Relaxed structures: In0.5625Al0.4375As/Al0.375Ga0.625Sb on InP0.75Sb0.25(001)

Each layer is strained to the substrate's lattice, and an alloy is one quasirandom cell.

Bulk Al0.375Ga0.625Sb, strained in its (001) plane (Al0.375Ga0.625Sb), relaxed in r2SCAN+rVV10:
{"group": "Pm", "cell": {"a": 8.55, "b": 8.55, "c": 12.42, "beta": 90.0}, "sites": [["Al", "1a", 0.5006, 0, 0.5626], ["Al", "1a", 0.9993, 0, 0.062], ["Al", "1a", 0.9994, 0, 0.5631], ["Al", "1b", 0.9996, 0.5, 0.5635], ["Al", "2c", 0.2505, 0.2507, 0.3122], ["Ga", "1a", 0.5007, 0, 0.0615], ["Ga", "1b", 0.5007, 0.5, 0.0618], ["Ga", "1b", 0.5008, 0.5, 0.5634], ["Ga", "1b", 0.9994, 0.5, 0.062], ["Ga", "2c", 0.2508, 0.2507, 0.8133], ["Ga", "2c", 0.7491, 0.2508, 0.3115], ["Ga", "2c", 0.7493, 0.2507, 0.8132], ["Sb", "1a", 0.2499, 0, 0.4375], ["Sb", "1a", 0.2511, 0, 0.9371], ["Sb", "1a", 0.7489, 0, 0.9364], ["Sb", "1a", 0.7501, 0, 0.4357], ["Sb", "1b", 0.2501, 0.5, 0.9381], ["Sb", "1b", 0.2513, 0.5, 0.4388], ["Sb", "1b", 0.7489, 0.5, 0.4371], ["Sb", "1b", 0.75, 0.5, 0.9375], ["Sb", "2c", 0.5003, 0.251, 0.6882], ["Sb", "2c", 0.5006, 0.25, 0.186], ["Sb", "2c", 0.9991, 0.2513, 0.1872], ["Sb", "2c", 0.9997, 0.2499, 0.6894]]}

A superlattice of the two layers (20 Al, 24 As, 15 Ga, 13 In and 24 Sb atoms), relaxed in r2SCAN:
96
Lattice="8.5503 0 0 0 8.5503 0 0 0 35.8348" pbc="T T T"
In 8.526 4.298 0.707
Al 4.293 4.301 0.75
In 4.297 8.524 0.77
In 8.524 8.518 0.782
As 2.223 4.377 2.116
As 6.323 4.279 2.199
As 2.138 8.455 2.286
As 6.407 0.002 2.368
In 2.149 2.193 3.627
Al 6.397 2.191 3.602
Al 2.151 6.361 3.588
Al 6.397 6.365 3.59
As 4.277 6.308 4.912
As 8.546 6.296 4.89
As 4.394 2.238 5.036
As 8.43 2.246 5.013
Al 4.309 4.31 6.383
Al 8.514 4.31 6.379
In 4.312 8.511 6.391
In 8.506 8.51 6.392
As 2.138 4.28 7.641
As 6.411 4.394 7.76
As 2.144 0.007 7.855
As 6.398 8.448 7.976
In 2.16 2.209 9.289
In 6.395 2.206 9.293
In 2.16 6.353 9.284
Al 6.397 6.358 9.286
As 4.392 6.286 10.747
As 8.441 6.383 10.66
As 0.003 2.157 10.785
As 4.277 2.257 10.869
In 4.315 8.51 12.216
In 8.507 8.505 12.222
Al 4.312 4.311 12.255
In 8.51 4.312 12.271
As 2.241 4.398 13.628
As 2.138 8.432 13.692
As 6.408 0 13.825
As 6.304 4.279 13.76
In 2.16 2.157 15.05
Al 6.39 2.155 15.099
Al 2.161 6.397 15.078
Al 6.391 6.399 15.096
As 0.002 6.391 16.388
As 4.275 6.418 16.436
As 4.364 2.135 16.518
As 8.46 2.156 16.47
Al 8.533 8.527 17.738
Ga 4.293 4.299 17.807
Ga 8.534 4.296 17.795
Ga 4.291 8.53 17.819
Sb 2.136 4.278 19.324
Sb 2.125 8.545 19.317
Sb 6.416 4.298 19.362
Sb 6.426 8.525 19.354
Al 2.139 2.135 20.885
Al 6.413 2.135 20.892
Ga 2.139 6.411 20.872
Ga 6.413 6.411 20.919
Sb 0.013 6.415 22.444
Sb 4.265 6.41 22.448
Sb 0.003 2.135 22.453
Sb 4.274 2.144 22.457
Al 4.272 0 24.02
Al 0.004 4.278 24.008
Ga 4.272 4.281 24.011
Al 0.004 8.548 24.017
Sb 2.145 4.277 25.571
Sb 6.407 4.279 25.565
Sb 2.137 8.549 25.586
Sb 6.414 8.547 25.58
Ga 2.141 2.143 27.123
Ga 6.411 2.144 27.121
Ga 2.141 6.407 27.126
Ga 6.411 6.407 27.125
Sb 0.002 2.14 28.668
Sb 4.274 2.139 28.665
Sb 0.001 6.409 28.669
Sb 4.276 6.411 28.667
Ga 0.003 4.276 30.213
Ga 4.273 4.275 30.208
Al 0.004 8.548 30.242
Ga 4.273 8.549 30.204
Sb 6.409 4.263 31.749
Sb 6.384 0.005 31.774
Sb 2.142 4.271 31.762
Sb 2.168 8.546 31.787
Al 6.384 2.143 33.349
Ga 2.167 6.399 33.322
Ga 6.384 6.399 33.285
Al 2.168 2.142 33.351
Sb 0.001 2.111 34.85
Sb 8.533 6.43 34.786
Sb 4.296 6.332 34.886
Sb 4.276 2.219 34.953
